Relaxed crystal structures

CaNi2 (Fd-3m), relaxed in PBE:
{"group": "Fd-3m", "origin": 2, "cell": {"a": 7.197}, "sites": [["Ca", "8a", 0.125, 0.125, 0.125], ["Ni", "16d", 0.5, 0.5, 0.5]]}

CaNi3B2 (P6222), relaxed in PBE:
{"group": "P6_222", "cell": {"a": 5.059, "c": 8.907}, "sites": [["Ca", "3a", 0, 0, 0], ["Ni", "3d", 0.5, 0, 0.5], ["Ni", "6f", 0.5, 0, 0.2011], ["B", "6i", 0.3764, 0.7528, 0]]}

CaNi2B (P6222), relaxed in PBE:
{"group": "P6_222", "cell": {"a": 5.293, "c": 6.706}, "sites": [["Ca", "3c", 0.5, 0, 0], ["Ni", "6i", 0.1362, 0.2724, 0], ["B", "3d", 0.5, 0, 0.5]]}

CaNi4B4 (P42/nmc), relaxed in PBE:
{"group": "P4_2/nmc", "origin": 1, "cell": {"a": 5.052, "c": 7.031}, "sites": [["Ca", "2b", 0, 0, 0.5], ["Ni", "8g", 0, 0.2486, 0.1345], ["B", "8g", 0, 0.3289, 0.8396]]}

Ca2Ni5B2 (R-3m), relaxed in PBE:
{"group": "R-3m", "cell": {"a": 5.174, "c": 29.908}, "sites": [["Ca", "6c", 0, 0, 0.0503], ["Ca", "6c", 0, 0, 0.1522], ["Ni", "3b", 0, 0, 0.5], ["Ni", "9e", 0.5, 0, 0], ["Ni", "18h", 0.4971, 0.5029, 0.0937], ["B", "6c", 0, 0, 0.3818], ["B", "6c", 0, 0, 0.2832]]}

Ca3Ni6B2 (R-3m), relaxed in PBE:
{"group": "R-3m", "cell": {"a": 5.102, "c": 22.335}, "sites": [["Ca", "3a", 0, 0, 0], ["Ca", "6c", 0, 0, 0.1391], ["Ni", "18h", 0.1676, 0.8324, 0.3954], ["B", "6c", 0, 0, 0.3336]]}
